Relaxed structures: CuIn2PSe2

Films of CuIn2PSe2 with (100) faces were cut to different thicknesses. Each has the bulk's composition, and bare surfaces. Indices refer to the conventional cell of the ordered crystal (I-4m2). The in-plane lattice was held at the bulk's, and all atoms relaxed.

CuIn2PSe2 (I-4m2), relaxed in r2SCAN+SOC:
{"group": "I-4m2", "cell": {"a": 4.149, "c": 17.405}, "sites": [["Cu", "2a", 0, 0, 0], ["In", "4e", 0, 0, 0.335], ["P", "2d", 0, 0.5, 0.75], ["Se", "4f", 0, 0.5, 0.0726]]}

The (100) surface of CuIn2PSe2 (I-4m2), 4.1 Å film, relaxed in r2SCAN:
12
Lattice="4.1501 0 0 0 17.4059 0 0 0 15.0614" pbc="T T F"
Se 0 15.848 5.257
In 2.075 15.034 6.569
P 0 4.459 6.86
Se 0 9.399 7.012
Cu 0 17.367 7.101
In 2.075 3.166 7.489
In 0 11.869 7.573
Se 2.075 0.696 8.049
Cu 2.075 8.664 7.96
P 2.075 13.162 8.202
In 0 6.331 8.492
Se 2.075 7.145 9.804

The (100) surface of CuIn2PSe2 (I-4m2), 4.1 Å film, relaxed in PBEsol:
12
Lattice="4.1269 0 0 0 17.2826 0 0 0 15.0614" pbc="T T F"
Se 0 15.736 5.278
In 2.063 14.962 6.63
P 0 4.429 6.814
Se 0 9.319 6.983
Cu 0 17.219 7.128
In 2.063 3.145 7.482
In 0 11.786 7.58
Cu 2.063 8.578 7.933
Se 2.063 0.678 8.079
P 2.063 13.07 8.248
In 0 6.321 8.431
Se 2.063 7.094 9.783

The (100) surface of CuIn2PSe2 (I-4m2), 4.1 Å film, relaxed in r2SCAN+SOC:
12
Lattice="4.1488 0 0 0 17.4067 0 0 0 15.0614" pbc="T T F"
Se 0 15.848 5.257
In 2.074 15.034 6.568
P 0 4.459 6.862
Se 0 9.401 7.012
Cu 0 17.368 7.101
In 2.074 3.166 7.49
In 0 11.87 7.572
Se 2.074 0.697 8.049
Cu 2.074 8.664 7.96
P 2.074 13.162 8.2
In 0 6.331 8.493
Se 2.074 7.145 9.805

The (100) surface of CuIn2PSe2 (I-4m2), 6.2 Å film, relaxed in r2SCAN:
18
Lattice="4.1501 0 0 0 17.4059 0 0 0 17.1228" pbc="T T F"
P 0 4.334 6.265
Se 0 10.033 6.323
Se 0 16.126 6.318
In 2.075 3.064 6.81
In 2.075 14.664 6.82
Cu 2.075 9.067 6.999
Se 2.075 1.056 8.561
In 0 5.594 8.561
Se 2.075 7.252 8.561
In 0 11.244 8.561
P 2.075 12.869 8.561
Cu 0 17.115 8.561
Cu 2.075 9.067 10.123
In 2.075 3.064 10.313
In 2.075 14.664 10.303
Se 0 10.033 10.8
Se 0 16.126 10.804
P 0 4.334 10.858

The (100) surface of CuIn2PSe2 (I-4m2), 6.2 Å film, relaxed in PBEsol:
18
Lattice="4.1269 0 0 0 17.2826 0 0 0 17.1228" pbc="T T F"
P 0 4.307 6.262
Se 0 9.941 6.329
Se 0 16.057 6.325
In 2.063 3.032 6.835
In 2.063 14.597 6.854
Cu 2.063 9 7.024
Se 2.063 1.013 8.561
In 0 5.526 8.561
Se 2.063 7.206 8.561
In 0 11.162 8.561
P 2.063 12.772 8.561
Cu 0 16.96 8.561
Cu 2.063 9 10.099
In 2.063 3.032 10.288
In 2.063 14.597 10.268
Se 0 9.941 10.794
Se 0 16.057 10.798
P 0 4.307 10.861

The (100) surface of CuIn2PSe2 (I-4m2), 6.2 Å film, relaxed in r2SCAN+SOC:
18
Lattice="4.1488 0 0 0 17.4067 0 0 0 17.1228" pbc="T T F"
P 0 4.333 6.266
Se 0 10.033 6.324
Se 0 16.127 6.318
In 2.074 3.064 6.811
In 2.074 14.665 6.822
Cu 2.074 9.069 7.003
Se 2.074 1.056 8.561
In 0 5.594 8.561
Se 2.074 7.25 8.561
In 0 11.245 8.561
P 2.074 12.87 8.561
Cu 0 17.117 8.561
Cu 2.074 9.069 10.12
In 2.074 3.064 10.312
In 2.074 14.665 10.301
Se 0 10.033 10.799
Se 0 16.127 10.805
P 0 4.333 10.857

The (100) surface of CuIn2PSe2 (I-4m2), 8.2 Å film, relaxed in r2SCAN:
24
Lattice="4.1501 0 0 0 17.4059 0 0 0 19.1842" pbc="T T F"
P 0 4.066 6.086
Se 0 10.092 6.261
Se 0 16.184 6.392
In 2.075 2.923 6.933
Cu 2.075 9.217 6.906
In 2.075 15.041 7.411
In 0 5.625 8.105
Se 2.075 7.265 8.342
In 0 11.523 8.34
Cu 0 17.114 8.678
Se 2.075 1.089 8.762
P 2.075 12.999 8.816
P 0 4.296 10.368
Se 0 9.792 10.423
Cu 2.075 8.411 10.506
In 2.075 2.82 10.844
Se 0 15.968 10.843
In 2.075 14.328 11.079
In 0 6.338 11.774
Cu 0 0.514 12.278
In 0 11.626 12.251
Se 2.075 7.481 12.792
Se 2.075 1.389 12.924
P 2.075 12.769 13.098

The (100) surface of CuIn2PSe2 (I-4m2), 8.2 Å film, relaxed in PBEsol:
24
Lattice="4.1269 0 0 0 17.2826 0 0 0 19.1842" pbc="T T F"
P 0 4.005 6.089
Se 0 9.986 6.274
Se 0 16.123 6.404
Cu 2.063 9.145 6.93
In 2.063 2.876 6.97
In 2.063 15.025 7.497
In 0 5.559 8.104
Se 2.063 7.216 8.341
In 0 11.458 8.33
Cu 0 16.974 8.694
Se 2.063 1.05 8.806
P 2.063 12.92 8.815
P 0 4.279 10.369
Se 0 9.691 10.378
Cu 2.063 8.332 10.49
Se 0 15.857 10.843
In 2.063 2.817 10.854
In 2.063 14.2 11.08
In 0 6.384 11.687
In 0 11.517 12.214
Cu 0 0.504 12.254
Se 2.063 7.482 12.78
Se 2.063 1.345 12.91
P 2.063 12.647 13.095

The (100) surface of CuIn2PSe2 (I-4m2), 8.2 Å film, relaxed in r2SCAN+SOC:
24
Lattice="4.1488 0 0 0 17.4067 0 0 0 19.1842" pbc="T T F"
P 0 4.072 6.087
Se 0 10.092 6.264
Se 0 16.18 6.391
In 2.074 2.929 6.932
Cu 2.074 9.217 6.91
In 2.074 15.034 7.405
In 0 5.627 8.109
Se 2.074 7.267 8.346
In 0 11.521 8.344
Cu 0 17.117 8.674
Se 2.074 1.09 8.756
P 2.074 12.998 8.816
P 0 4.295 10.368
Se 0 9.793 10.428
Cu 2.074 8.414 10.51
In 2.074 2.818 10.84
Se 0 15.97 10.838
In 2.074 14.33 11.075
In 0 6.331 11.779
Cu 0 0.513 12.274
In 0 11.632 12.252
Se 2.074 7.477 12.793
Se 2.074 1.389 12.92
P 2.074 12.775 13.097

The (100) surface of CuIn2PSe2 (I-4m2), 10.3 Å film, relaxed in r2SCAN:
30
Lattice="4.1501 0 0 0 17.4059 0 0 0 21.2456" pbc="T T F"
Se 0 16.193 6.236
P 0 4.376 6.264
Se 0 9.99 6.284
In 2.075 3.162 6.924
Cu 2.075 9.136 6.962
In 2.075 14.891 7.018
In 0 11.372 8.396
In 0 5.732 8.466
P 2.075 12.93 8.524
Cu 0 17.211 8.476
Se 2.075 1.111 8.557
Se 2.075 7.345 8.556
In 2.075 2.779 10.623
P 0 4.265 10.623
Cu 2.075 8.626 10.623
Se 0 9.952 10.623
In 2.075 14.341 10.623
Se 0 15.989 10.623
Se 2.075 1.111 12.688
Se 2.075 7.345 12.689
P 2.075 12.93 12.722
In 0 5.732 12.78
In 0 11.372 12.85
Cu 0 17.211 12.769
In 2.075 14.891 14.228
In 2.075 3.162 14.321
Cu 2.075 9.136 14.283
P 0 4.376 14.981
Se 0 9.99 14.961
Se 0 16.193 15.01

The (100) surface of CuIn2PSe2 (I-4m2), 10.3 Å film, relaxed in PBEsol:
30
Lattice="4.1269 0 0 0 17.2826 0 0 0 21.2456" pbc="T T F"
Se 0 16.129 6.246
P 0 4.34 6.286
Se 0 9.893 6.307
In 2.063 3.128 6.975
Cu 2.063 9.075 6.992
In 2.063 14.85 7.079
In 0 11.295 8.411
In 0 5.686 8.481
P 2.063 12.84 8.52
Cu 0 17.059 8.489
Se 2.063 1.062 8.579
Se 2.063 7.313 8.575
In 2.063 2.746 10.623
P 0 4.23 10.623
Cu 2.063 8.568 10.623
Se 0 9.855 10.623
In 2.063 14.225 10.623
Se 0 15.883 10.623
Se 2.063 1.062 12.666
Se 2.063 7.313 12.671
P 2.063 12.84 12.726
In 0 5.686 12.765
In 0 11.295 12.834
Cu 0 17.059 12.757
In 2.063 14.85 14.167
In 2.063 3.128 14.27
Cu 2.063 9.075 14.253
Se 0 9.893 14.939
P 0 4.34 14.96
Se 0 16.129 14.999

The (100) surface of CuIn2PSe2 (I-4m2), 10.3 Å film, relaxed in r2SCAN+SOC:
30
Lattice="4.1488 0 0 0 17.4067 0 0 0 21.2456" pbc="T T F"
Se 0 16.192 6.238
P 0 4.376 6.266
Se 0 9.993 6.284
In 2.074 3.162 6.925
Cu 2.074 9.137 6.962
In 2.074 14.89 7.019
In 0 11.372 8.398
In 0 5.731 8.467
P 2.074 12.93 8.525
Cu 0 17.213 8.477
Se 2.074 1.112 8.558
Se 2.074 7.345 8.556
In 2.074 2.779 10.623
P 0 4.265 10.623
Cu 2.074 8.624 10.623
Se 0 9.951 10.623
In 2.074 14.341 10.623
Se 0 15.99 10.623
Se 2.074 1.112 12.688
Se 2.074 7.345 12.69
P 2.074 12.93 12.721
In 0 5.731 12.778
In 0 11.372 12.848
Cu 0 17.213 12.769
In 2.074 14.89 14.226
In 2.074 3.162 14.32
Cu 2.074 9.137 14.283
P 0 4.376 14.98
Se 0 9.993 14.961
Se 0 16.192 15.007
